Relaxed structures: P4/nmm AgLaOS(001) on P42/mnm TiO2(100)

5 cells of AgLaOS(001) on 6 of TiO2(100), with [2-10] along [001]; the film is strained by +1.3% and −2.1% in the plane and +0.7% along its normal. The learned potential PET-MAD placed the film on the substrate, for up to three pairs of terminations. DFT then relaxed up to 6 Å on each side of the interface, with the rest of the substrate held and the rest of the film rigid, and the same atoms of each slab alone.

The interface (20 Ag, 20 La, 116 O, 20 S and 48 Ti atoms), relaxed in r2SCAN+rVV10:
224
Lattice="8.8722 0 0 0 9.175 0 0 0 50.4" pbc="T T F"
O 2.956 1.715 6.607
O 5.913 1.715 6.607
O 8.87 1.715 6.607
O 2.956 6.302 6.607
O 5.913 6.302 6.607
O 8.87 6.302 6.607
Ti 1.475 2.211 7.582
Ti 4.433 2.211 7.582
Ti 7.39 2.211 7.582
Ti 1.475 6.798 7.582
Ti 4.433 6.798 7.582
Ti 7.39 6.798 7.582
O 0.003 3.413 8.364
O 2.96 3.413 8.364
O 5.918 3.413 8.364
O 0.003 8 8.364
O 2.96 8 8.364
O 5.918 8 8.364
O 1.48 1.005 8.95
O 4.437 1.005 8.95
O 7.394 1.005 8.95
O 1.48 5.592 8.95
O 4.437 5.592 8.95
O 7.394 5.592 8.95
Ti 2.948 4.555 9.824
Ti 5.905 4.555 9.824
Ti 8.863 4.555 9.824
Ti 2.948 9.142 9.824
Ti 5.905 9.142 9.824
Ti 8.863 9.142 9.824
O 1.478 3.74 10.719
O 4.436 3.74 10.719
O 7.393 3.74 10.719
O 1.478 8.327 10.719
O 4.436 8.327 10.719
O 7.393 8.327 10.719
O 0.001 1.45 11.233
O 2.958 1.45 11.233
O 5.915 1.45 11.233
O 0.001 6.037 11.233
O 2.958 6.037 11.233
O 5.915 6.037 11.233
Ti 1.479 2.294 12.137
Ti 4.436 2.294 12.137
Ti 7.394 2.294 12.137
Ti 1.479 6.881 12.137
Ti 4.436 6.881 12.137
Ti 7.394 6.881 12.137
O 0 3.192 13.035
O 2.957 3.192 13.035
O 5.915 3.192 13.035
O 0 7.779 13.035
O 2.957 7.779 13.035
O 5.915 7.779 13.035
O 1.479 0.898 13.533
O 4.436 0.898 13.533
O 7.394 0.898 13.533
O 1.479 5.485 13.533
O 4.436 5.485 13.533
O 7.394 5.485 13.533
Ti 0 0 14.431
Ti 2.957 0 14.431
Ti 5.915 0 14.431
Ti 0 4.588 14.431
Ti 2.957 4.588 14.431
Ti 5.915 4.588 14.431
O 1.479 3.689 15.329
O 4.436 3.689 15.329
O 7.394 3.689 15.329
O 1.479 8.277 15.329
O 4.436 8.277 15.329
O 7.394 8.277 15.329
O 0 1.396 15.827
O 2.957 1.396 15.827
O 5.915 1.396 15.827
O 0 5.983 15.827
O 2.957 5.983 15.827
O 5.915 5.983 15.827
Ti 1.479 2.294 16.725
Ti 4.436 2.294 16.725
Ti 7.394 2.294 16.725
Ti 1.479 6.881 16.725
Ti 4.436 6.881 16.725
Ti 7.394 6.881 16.725
O 0 3.192 17.623
O 2.957 3.192 17.623
O 5.915 3.192 17.623
O 0 7.779 17.623
O 2.957 7.779 17.623
O 5.915 7.779 17.623
O 1.479 0.898 18.121
O 4.436 0.898 18.121
O 7.394 0.898 18.121
O 1.479 5.485 18.121
O 4.436 5.485 18.121
O 7.394 5.485 18.121
Ti 0 0 19.019
Ti 2.957 0 19.019
Ti 5.915 0 19.019
Ti 0 4.588 19.019
Ti 2.957 4.588 19.019
Ti 5.915 4.588 19.019
O 1.476 3.725 19.93
O 4.437 3.73 19.926
O 7.395 3.725 19.938
O 1.478 8.317 19.932
O 4.437 8.318 19.931
O 7.392 8.311 19.934
O 2.951 1.433 20.443
O 2.955 6.022 20.445
O 5.929 1.436 20.451
O 8.863 1.426 20.464
O 5.922 6.016 20.456
O 8.866 6.017 20.459
Ti 1.477 2.279 21.312
Ti 4.439 2.281 21.31
Ti 7.391 2.297 21.33
Ti 1.48 6.871 21.315
Ti 4.436 6.865 21.319
Ti 7.393 6.861 21.334
O 0.012 3.312 22.209
O 2.956 3.303 22.203
O 5.905 3.31 22.218
O 2.965 7.896 22.216
O 5.906 7.895 22.219
O 8.867 7.906 22.211
O 1.474 1.113 22.809
O 4.434 1.105 22.764
O 7.384 1.116 22.838
O 1.482 5.705 22.784
O 4.442 5.697 22.788
O 7.394 5.706 22.84
Ti 2.965 4.545 23.532
Ti 2.945 9.139 23.544
Ti 5.915 9.13 23.549
Ti 0.007 4.532 23.564
Ti 5.916 4.512 23.596
Ti 8.859 9.114 23.565
O 7.415 3.913 24.532
O 1.474 8.565 24.538
O 1.494 4.048 24.581
O 4.423 4.037 24.571
O 7.372 8.531 24.572
O 4.43 8.705 24.617
Ag 7.034 7.081 26.33
Ag 4.398 0.823 26.489
Ag 8.077 3.042 26.61
Ag 2.757 4.523 26.656
Ag 1.033 8.361 26.784
S 7.242 5.072 27.691
S 0.116 1.177 27.781
S 3.803 2.694 27.842
S 2.03 6.48 27.864
S 5.569 8.371 27.958
La 4.651 5.657 29.446
La 2.874 0.128 29.502
La 6.398 1.932 29.469
La 1.085 3.8 29.488
La 8.171 7.463 29.509
O 7.301 0.138 30.748
O 1.973 1.964 30.731
O 8.18 2.89 30.704
O 5.528 3.801 30.692
O 2.864 4.71 30.712
O 0.197 5.629 30.737
O 3.749 7.466 30.736
O 1.09 8.392 30.727
O 4.634 1.044 30.752
O 6.407 6.548 30.755
La 0.2 1.047 31.961
La 3.749 2.882 31.961
La 7.298 4.717 31.961
La 1.974 6.552 31.961
La 5.523 8.387 31.961
S 2.861 0.126 33.507
S 6.41 1.961 33.507
S 1.086 3.796 33.507
S 4.635 5.631 33.507
S 8.184 7.466 33.507
Ag 7.299 0.132 35.246
Ag 1.975 1.967 35.246
Ag 5.524 3.802 35.246
Ag 0.201 5.637 35.246
Ag 3.75 7.472 35.246
Ag 4.638 1.049 35.264
Ag 8.187 2.884 35.264
Ag 2.864 4.719 35.264
Ag 6.413 6.554 35.264
Ag 1.089 8.389 35.264
S 0.199 1.046 37.003
S 3.748 2.881 37.003
S 7.297 4.716 37.003
S 1.973 6.551 37.003
S 5.522 8.386 37.003
La 2.86 0.129 38.549
La 6.409 1.964 38.549
La 1.085 3.799 38.549
La 4.634 5.634 38.549
La 8.183 7.469 38.549
O 7.295 0.126 39.803
O 4.634 1.044 39.797
O 1.972 1.961 39.803
O 8.183 2.879 39.797
O 5.521 3.796 39.803
O 2.86 4.714 39.797
O 0.198 5.631 39.803
O 6.409 6.549 39.797
O 3.746 7.466 39.803
O 1.085 8.384 39.797
La 0.198 1.046 41.011
La 3.747 2.881 41.011
La 7.296 4.716 41.011
La 1.973 6.551 41.011
La 5.522 8.386 41.011
S 2.856 0.117 42.676
S 6.404 1.952 42.676
S 1.081 3.787 42.676
S 4.63 5.621 42.676
S 8.179 7.457 42.676
Ag 7.3 0.122 43.856
Ag 1.976 1.957 43.856
Ag 5.525 3.792 43.856
Ag 0.202 5.627 43.856
Ag 3.751 7.462 43.856

The strained slab of P4/nmm AgLaOS(001) alone (20 Ag, 20 La, 20 O and 20 S atoms), relaxed in r2SCAN+rVV10:
80
Lattice="8.8722 0 0 0 9.175 0 0 0 30.72" pbc="T T F"
Ag 6.794 6.761 6.732
Ag 0.661 8.206 6.72
Ag 4.81 1.111 6.809
Ag 2.79 4.73 6.838
Ag 8.109 2.867 6.858
S 3.754 2.89 7.947
S 0.184 1.016 7.962
S 7.293 4.779 7.963
S 1.932 6.612 7.964
S 5.552 8.374 7.98
La 2.85 0.147 9.589
La 6.403 1.979 9.64
La 1.082 3.823 9.626
La 4.639 5.658 9.599
La 8.181 7.49 9.658
O 3.743 7.49 10.842
O 7.29 0.153 10.887
O 4.623 1.063 10.855
O 1.969 1.983 10.85
O 8.181 2.903 10.862
O 5.517 3.822 10.86
O 2.861 4.739 10.85
O 0.198 5.65 10.88
O 6.399 6.567 10.87
O 1.09 8.413 10.868
La 0.195 1.067 12.102
La 3.744 2.902 12.102
La 7.293 4.737 12.102
La 1.969 6.572 12.102
La 5.518 8.407 12.102
S 2.856 0.146 13.647
S 6.404 1.981 13.647
S 1.081 3.816 13.647
S 4.63 5.651 13.647
S 8.179 7.486 13.647
Ag 7.294 0.152 15.386
Ag 4.633 1.069 15.404
Ag 1.97 1.987 15.386
Ag 8.182 2.904 15.404
Ag 5.519 3.822 15.386
Ag 2.859 4.739 15.404
Ag 0.196 5.657 15.386
Ag 6.408 6.574 15.404
Ag 3.745 7.492 15.386
Ag 1.084 8.409 15.404
S 0.194 1.066 17.143
S 3.743 2.901 17.143
S 7.292 4.736 17.143
S 1.968 6.571 17.143
S 5.517 8.406 17.143
La 2.855 0.149 18.689
La 6.404 1.984 18.689
La 1.08 3.819 18.689
La 4.629 5.654 18.689
La 8.178 7.489 18.689
O 7.29 0.146 19.944
O 4.629 1.064 19.937
O 1.967 1.981 19.944
O 8.178 2.899 19.937
O 5.516 3.816 19.944
O 2.855 4.734 19.937
O 0.193 5.651 19.944
O 6.404 6.569 19.937
O 3.741 7.486 19.944
O 1.08 8.404 19.937
La 0.193 1.066 21.152
La 3.742 2.901 21.152
La 7.291 4.736 21.152
La 1.968 6.571 21.152
La 5.517 8.406 21.152
S 2.85 0.137 22.816
S 6.399 1.972 22.816
S 1.076 3.807 22.816
S 4.625 5.641 22.816
S 8.174 7.476 22.816
Ag 7.294 0.142 23.997
Ag 1.971 1.977 23.997
Ag 5.52 3.812 23.997
Ag 0.197 5.647 23.997
Ag 3.745 7.482 23.997
